Relaxed structures from a DFT study of a stack of amorphous Al2O3 on amorphous InGaZn4O7

They can include metastable forms and reference structures, such as a clean host or a free molecule. Learned potentials proposed many of the starting structures, and made any amorphous part.

A periodic cell (Al52Ga11In11O155Zn44), relaxed in r2SCAN:
273
Lattice="11 0 0 0 11 0 0 0 25.5228" pbc="T T T"
Zn 3.56 4.393 0.048
Al 3.615 1.35 0.054
Zn 0.551 1.329 0.213
O 5.513 3.891 0.174
O 8.557 7.75 0.172
Al 10.678 4.577 0.353
Zn 2.242 6.966 0.38
Zn 10.512 7.902 0.444
Zn 5.083 8.632 0.382
Ga 6.641 0.499 0.515
O 7 9.728 0.582
In 7.557 5.813 0.667
O 3.202 8.839 0.793
Zn 8.616 2.301 1.43
O 2.988 5.599 1.444
O 6.006 7.196 1.432
O 3.951 1.87 1.711
O 10.421 1.554 1.842
O 6.87 1.364 2.123
O 7.758 3.981 2.069
O 10.849 4.471 2.144
O 0.868 7.601 2.093
In 7.745 8.451 2.123
In 5.697 3.194 2.28
Zn 4.458 6.517 2.389
Zn 1.35 5.699 2.588
O 8.691 6.598 2.567
Zn 2.359 8.895 2.636
Zn 10.726 10.893 2.81
O 9.54 9.363 2.957
O 1.675 10.677 3.043
Ga 3.049 0.95 3.062
Zn 0.333 2.776 3.172
O 4.868 4.876 3.331
Zn 10.482 7.682 3.534
In 8.945 4.818 3.644
O 3.794 7.907 3.627
O 6.951 9.581 3.656
O 2.161 2.433 3.811
O 4.406 10.98 3.825
Zn 6.314 0.619 3.853
O 5.487 2.51 4.39
Zn 5.261 8.956 4.448
O 1.951 5.462 4.451
Ga 8.648 10.015 4.605
O 10.203 3.365 4.712
In 3.427 3.842 4.678
O 10.286 0.163 4.799
Zn 5.738 5.754 4.84
O 0.926 8.372 4.85
O 9.957 6.301 5.043
Zn 2.607 7.298 5.083
Zn 1.019 10.317 5.242
O 7.565 5.017 5.278
O 7.671 0.439 5.356
O 6.355 7.387 5.575
Zn 4.314 0.54 5.699
In 0.381 4.822 5.757
O 8.925 8.639 5.8
Zn 9.444 1.578 5.914
Ga 8.13 6.862 5.918
O 4.652 4.663 6.104
O 2.46 0.253 6.175
In 6.461 3.242 6.181
O 5.066 9.764 6.212
In 10.756 7.945 6.606
O 1.85 3.586 6.659
O 3.275 7.728 6.836
Zn 6.655 10.8 6.915
O 5.416 1.464 7.044
Zn 1.543 1.656 7.021
O 8.216 2.476 7.14
Zn 5.372 8.158 7.253
O 0.591 6.165 7.434
O 0.788 9.518 7.432
Zn 2.855 9.608 7.395
O 10.728 1.494 7.588
O 8.754 6.891 7.736
Zn 4.695 5.12 7.986
O 6.264 4.041 8.212
Zn 2.365 6.796 8.227
O 6.773 9.61 8.428
Zn 9.723 2.876 8.538
Ga 1.995 3.839 8.522
O 5.607 6.76 8.542
Zn 4.254 1.188 8.577
Zn 0.069 10.848 8.627
Zn 7.009 2.347 8.782
O 2.582 2.122 8.888
Zn 7.313 5.628 8.852
Zn 10.258 5.728 8.944
O 3.869 10.303 8.921
O 3.13 5.129 9.134
In 8.368 8.507 9.164
O 8.807 4.476 9.339
O 0.412 4.012 9.411
O 9.537 10.148 9.683
O 2.363 7.739 9.849
O 5.707 1.395 9.932
O 8.576 2.047 10.064
Zn 5.71 10.229 10.07
O 10.433 7.159 10.243
O 1.18 10.975 10.247
O 7.537 7.075 10.427
Zn 5.533 7.281 10.4
In 2.858 9.614 10.684
Ga 8.575 0.377 10.813
In 2.155 1.704 10.976
Ga 1.078 7.272 11.047
Ga 8.434 3.685 11.099
Zn 3.472 5.116 11.222
O 4.775 8.845 11.247
O 6.612 3.912 11.338
O 7.198 10.35 11.335
Ga 5.421 2.481 11.381
Zn 0.418 4.406 11.37
Zn 10.801 9.997 11.403
O 3.717 3.193 11.512
Zn 8.985 6.951 11.74
O 3.493 0.319 11.811
O 9.615 4.945 11.835
O 4.944 6.144 11.945
O 1.705 5.78 12.038
O 1.199 8.818 12.038
O 9.787 0.431 12.181
O 0.732 2.67 12.155
O 9.406 8.652 12.644
Zn 6.476 5.309 12.765
O 8.458 2.648 12.872
Zn 4.741 7.849 12.981
Zn 7.746 9.583 13.018
O 5.643 1.628 13.118
Ga 10.188 1.992 13.126
Al 4.128 0.537 13.412
O 8.006 6.235 13.605
Zn 0.018 8.59 13.684
Zn 9.671 5.283 13.788
O 3.012 7.535 13.87
Zn 4.311 3.271 14.042
Al 2.003 6.077 14.014
Ga 7.115 2.428 14.104
Zn 1.577 2.692 14.14
O 6.345 8.324 14.101
O 2.725 4.434 14.217
O 0.217 6.674 14.217
O 3.199 1.668 14.286
O 6.185 4.077 14.324
O 4.232 9.987 14.329
O 0.209 1.248 14.41
O 10.526 3.728 14.386
O 7.213 10.64 14.598
O 1.242 9.625 14.831
Al 2.863 8.921 14.937
Al 7.577 7.314 14.966
Al 5.791 9.763 15.249
Al 0.371 0 15.549
O 7.8 1.895 15.755
O 9.052 7.824 15.837
Al 8.132 0.186 15.969
Al 5.893 4.779 16.048
O 4.345 5.7 16.003
O 1.817 6.012 15.976
Al 0.179 6.716 16.045
O 9.716 10.422 15.951
O 4.586 3.252 16.143
Al 10.754 3.772 16.106
Al 2.959 4.442 16.134
O 6.825 6.375 16.23
O 1.491 3.257 16.25
O 5.324 0.163 16.548
O 10.099 5.418 16.58
O 3.188 8.418 16.586
O 6.368 8.903 16.698
O 7.39 4.154 16.976
Al 9.732 8.967 16.967
O 0.908 0.531 17.058
Al 4.83 1.788 17.093
O 0.333 8.194 17.066
O 9.848 2.859 17.241
Al 3.509 6.496 17.403
Al 1.613 1.999 17.523
Al 7.954 2.531 17.521
Al 8.536 5.377 17.529
O 7.735 0.025 17.718
Al 6.418 7.462 17.795
Al 1.925 8.657 17.826
O 3.282 1.538 17.934
O 3.061 4.73 17.924
Al 6.077 10.251 17.974
O 6.157 2.334 18.197
O 5.022 6.556 18.433
O 7.779 6.607 18.569
O 2.42 7.201 18.626
O 9.474 9.433 18.667
O 2.216 10.039 18.841
O 1.088 2.939 18.921
O 8.775 1.907 19.099
Al 10.191 3.077 19.1
O 9.167 4.58 19.085
O 5.978 8.825 19.077
Al 8.935 0.144 19.239
O 5.083 0.135 19.325
Al 3.324 0.349 19.25
Al 2.501 4.184 19.478
Al 5.735 3.095 19.713
O 3.935 3.104 20.1
O 6.45 4.689 20.051
O 1.13 5.294 20.071
Al 8.182 5.622 20.149
Al 5.188 5.93 20.078
O 0.725 8.41 20.15
Al 9.997 8.503 20.063
O 10.671 0.255 20.264
Al 2.02 6.962 20.336
Al 1.178 10.144 20.424
O 9.338 6.99 20.469
O 3.565 5.579 20.638
Al 5.036 8.644 20.571
O 7.75 10.806 20.557
O 2.443 0.425 20.793
Al 6.098 0.344 20.859
O 10.524 3.033 20.942
O 3.306 8.338 20.983
O 5.901 2.068 21.145
O 5.851 7.156 21.19
Al 0.564 4.364 21.427
O 9.515 9.187 21.646
Al 10.738 1.432 21.671
O 5.295 9.985 21.665
Al 4.253 2.63 21.845
O 2.181 3.76 22.05
O 8.365 5.544 22.026
O 1.827 6.64 22.146
Al 9.025 7.294 22.193
Al 8.4 10.484 22.23
O 0.948 10.066 22.365
O 9.229 1.128 22.527
Al 3.28 5.334 22.511
Al 2.346 0.318 22.586
O 3.958 1.147 22.774
O 4.71 4.081 22.816
Al 2.969 8.069 22.756
O 1.061 1.615 22.94
O 6.834 0.321 23.005
O 10.781 4.81 22.971
O 7.628 7.936 23.009
Al 5.97 7.216 23.085
O 4.206 6.826 23.165
Al 8.948 4.579 23.345
O 10.431 7.491 23.282
O 7.546 3.375 23.403
Al 10.612 9.309 23.38
Al 5.066 10.567 23.392
O 3.253 9.847 23.497
Al 7.897 1.657 23.56
Al 0.815 6.355 23.667
Al 1.64 3.261 23.78
O 8.96 9.946 23.899
Al 6.033 4.214 24.003
O 2.274 5.089 24.096
O 5.749 8.865 24.099
O 6.532 5.877 24.211
O 1.936 7.863 24.236
Al 7.696 8.887 24.558
O 3.02 2.736 24.764
Al 2.117 9.569 25.022
O 5.043 0.414 25.092
O 0.392 3.157 25.116
O 9.069 4.73 25.13
O 0.293 9.537 25.095
O 8.018 1.473 25.286
O 0.337 6.145 25.436
O 2.172 0.32 25.518

A periodic cell (Al52Ga11In11O155Zn44), relaxed in HSE06:
273
Lattice="11 0 0 0 11 0 0 0 25.5228" pbc="T T T"
Al 3.62 1.345 0.033
Zn 3.57 4.389 0.035
Zn 0.559 1.342 0.184
O 5.518 3.882 0.162
O 8.564 7.761 0.165
Al 10.692 4.588 0.327
Zn 2.242 6.974 0.358
Zn 10.52 7.908 0.419
Zn 5.092 8.634 0.362
Ga 6.646 0.498 0.494
O 7.005 9.73 0.563
In 7.578 5.827 0.659
O 3.203 8.841 0.766
Zn 8.622 2.294 1.412
O 3 5.613 1.42
O 6.014 7.203 1.413
O 3.96 1.86 1.69
O 10.438 1.556 1.825
O 6.871 1.361 2.099
O 7.775 3.98 2.056
O 10.874 4.48 2.11
O 0.872 7.603 2.089
In 7.75 8.454 2.101
In 5.723 3.196 2.259
Zn 4.466 6.524 2.374
O 8.659 6.588 2.545
Zn 1.368 5.703 2.567
Zn 2.37 8.903 2.607
Zn 10.724 10.898 2.797
O 9.54 9.361 2.94
Ga 3.059 0.962 3.048
O 1.685 10.685 3.04
Zn 0.339 2.798 3.152
O 4.876 4.876 3.303
Zn 10.494 7.698 3.534
In 8.941 4.826 3.634
O 3.799 7.915 3.617
O 6.959 9.58 3.627
O 4.406 0.017 3.843
O 2.183 2.451 3.793
Zn 6.311 0.644 3.851
O 5.55 2.544 4.358
O 1.963 5.464 4.442
Zn 5.292 8.94 4.438
In 3.444 3.861 4.631
Ga 8.64 10.005 4.586
O 10.214 3.401 4.682
O 10.273 0.157 4.783
Zn 5.76 5.715 4.833
O 0.924 8.378 4.862
O 9.965 6.304 5.017
Zn 2.611 7.316 5.075
Zn 1.013 10.322 5.205
O 7.584 5.017 5.278
O 7.671 0.418 5.353
O 6.346 7.366 5.559
Zn 4.26 0.47 5.729
In 0.39 4.833 5.734
O 8.925 8.622 5.768
Zn 9.418 1.536 5.938
Ga 8.122 6.86 5.903
O 4.642 4.639 6.083
O 2.408 0.227 6.209
In 6.448 3.219 6.182
O 5.089 9.74 6.196
In 10.74 7.935 6.591
O 1.804 3.587 6.678
O 3.244 7.73 6.849
Zn 6.632 10.805 6.912
O 5.373 1.458 7.022
Zn 1.518 1.664 7.037
O 8.187 2.454 7.144
Zn 5.322 8.132 7.231
O 0.56 6.162 7.418
O 0.734 9.472 7.481
Zn 2.765 9.589 7.454
O 10.701 1.472 7.601
O 8.735 6.91 7.725
Zn 4.687 5.119 7.972
O 6.258 4.046 8.189
Zn 2.326 6.79 8.239
Ga 1.972 3.838 8.532
O 5.603 6.76 8.539
O 6.768 9.653 8.453
Zn 4.238 1.185 8.581
Zn 9.703 2.861 8.552
Zn 0.04 10.831 8.651
Zn 6.995 2.371 8.805
Zn 7.312 5.632 8.835
O 2.56 2.124 8.9
O 3.837 10.303 8.925
Zn 10.252 5.724 8.96
O 3.119 5.125 9.116
In 8.331 8.517 9.134
O 8.791 4.472 9.348
O 0.4 4.015 9.428
O 9.507 10.126 9.702
O 5.686 1.409 9.936
O 2.362 7.742 9.86
O 8.562 2.046 10.082
Zn 5.707 10.245 10.096
O 10.46 7.124 10.277
O 1.175 10.966 10.258
O 7.544 7.097 10.414
Zn 5.535 7.28 10.402
In 2.852 9.615 10.694
Ga 8.569 0.374 10.827
In 2.146 1.692 10.983
Ga 8.426 3.681 11.113
Ga 1.099 7.264 11.071
Zn 3.476 5.105 11.237
O 4.766 8.846 11.244
Ga 5.406 2.472 11.4
O 6.609 3.892 11.365
Zn 0.409 4.403 11.393
Zn 10.788 9.971 11.403
O 7.179 10.394 11.379
O 3.705 3.182 11.499
Zn 8.989 6.96 11.732
O 3.482 0.316 11.825
O 9.6 4.934 11.851
O 4.95 6.145 11.949
O 1.204 8.815 12.048
O 1.714 5.771 12.057
O 9.797 0.43 12.172
O 0.732 2.658 12.16
O 9.412 8.655 12.656
Zn 6.472 5.299 12.786
O 8.465 2.637 12.897
Zn 4.736 7.855 12.983
Zn 7.752 9.588 13.033
O 5.629 1.635 13.139
Ga 10.193 1.975 13.127
Al 4.116 0.538 13.424
O 8.001 6.241 13.619
Zn 0.029 8.584 13.699
Zn 9.668 5.288 13.803
O 3.014 7.54 13.889
Al 2.014 6.076 14.04
Ga 7.118 2.421 14.12
Zn 4.312 3.254 14.091
O 6.344 8.333 14.109
Zn 1.566 2.7 14.155
O 2.733 4.436 14.239
O 0.232 6.676 14.241
O 3.185 1.666 14.29
O 6.188 4.067 14.346
O 4.229 9.992 14.346
O 0.194 1.254 14.43
O 10.548 3.745 14.401
O 7.217 10.642 14.619
O 1.244 9.636 14.849
Al 7.567 7.319 14.979
Al 2.86 8.926 14.954
Al 5.793 9.767 15.259
Al 0.371 0.009 15.568
O 7.8 1.89 15.775
O 9.034 7.834 15.851
Al 8.129 0.183 15.991
O 4.347 5.691 16.018
O 1.829 6.012 15.997
O 9.718 10.428 15.969
Al 10.767 3.785 16.118
Al 5.896 4.778 16.062
Al 0.197 6.713 16.063
O 4.592 3.245 16.168
Al 2.965 4.44 16.153
O 6.81 6.378 16.234
O 1.498 3.264 16.268
O 5.332 0.166 16.562
O 10.107 5.428 16.594
O 3.181 8.415 16.598
O 6.356 8.9 16.704
O 7.398 4.161 16.98
Al 9.731 8.967 16.973
O 0.911 0.549 17.069
Al 4.843 1.784 17.119
O 0.331 8.192 17.073
O 9.851 2.887 17.249
Al 3.506 6.493 17.41
Al 1.622 2.007 17.538
Al 7.965 2.543 17.527
Al 8.55 5.37 17.544
O 7.736 0.006 17.733
Al 6.417 7.457 17.795
Al 1.921 8.651 17.836
O 3.288 1.536 17.948
O 3.068 4.73 17.938
Al 6.081 10.244 17.979
O 6.171 2.341 18.211
O 5.018 6.564 18.44
O 7.778 6.599 18.568
O 2.416 7.195 18.629
O 9.486 9.433 18.672
O 2.214 10.035 18.842
O 1.094 2.946 18.931
O 8.792 1.899 19.085
Al 10.197 3.077 19.103
O 9.166 4.578 19.099
O 5.987 8.821 19.081
Al 8.94 0.139 19.238
O 5.087 0.131 19.324
Al 3.327 0.338 19.25
Al 2.51 4.188 19.491
Al 5.739 3.101 19.722
O 3.945 3.111 20.107
O 6.45 4.694 20.055
O 1.138 5.294 20.075
Al 5.19 5.934 20.079
Al 10.005 8.508 20.066
Al 8.179 5.629 20.151
O 0.731 8.412 20.151
O 10.674 0.253 20.263
Al 2.03 6.958 20.336
Al 1.179 10.146 20.423
O 9.329 7.002 20.465
O 3.571 5.578 20.639
Al 5.047 8.642 20.57
O 7.757 10.811 20.557
O 2.446 0.42 20.788
Al 6.105 0.345 20.857
O 10.53 3.028 20.942
O 3.319 8.332 20.976
O 5.904 2.068 21.145
O 5.858 7.156 21.19
Al 0.57 4.358 21.423
O 9.52 9.19 21.645
Al 10.747 1.427 21.666
O 5.302 9.987 21.657
Al 4.26 2.631 21.845
O 2.188 3.761 22.041
O 8.374 5.549 22.021
O 1.84 6.639 22.138
Al 9.028 7.297 22.187
Al 8.409 10.491 22.224
O 0.948 10.078 22.358
O 9.238 1.13 22.523
Al 3.284 5.333 22.506
Al 2.35 0.321 22.577
Al 2.984 8.064 22.744
O 3.96 1.148 22.768
O 4.715 4.078 22.819
O 1.069 1.619 22.928
O 6.841 0.324 22.991
O 10.786 4.816 22.958
O 7.635 7.931 23.008
Al 5.978 7.213 23.081
O 4.216 6.822 23.16
Al 8.956 4.588 23.338
O 10.44 7.493 23.265
O 7.559 3.381 23.399
Al 10.617 9.308 23.363
Al 5.07 10.566 23.379
Al 7.902 1.661 23.545
O 3.259 9.846 23.478
Al 0.823 6.357 23.647
Al 1.647 3.267 23.766
O 8.966 9.946 23.888
Al 6.044 4.215 24.001
O 2.279 5.089 24.082
O 5.756 8.866 24.081
O 6.54 5.876 24.212
O 1.942 7.868 24.212
Al 7.701 8.89 24.546
O 3.012 2.734 24.761
Al 2.121 9.57 24.993
O 5.048 0.411 25.075
O 0.392 3.166 25.088
O 9.079 4.746 25.118
O 0.3 9.536 25.072
O 8.018 1.473 25.267
O 0.348 6.155 25.414
O 2.175 0.319 25.494
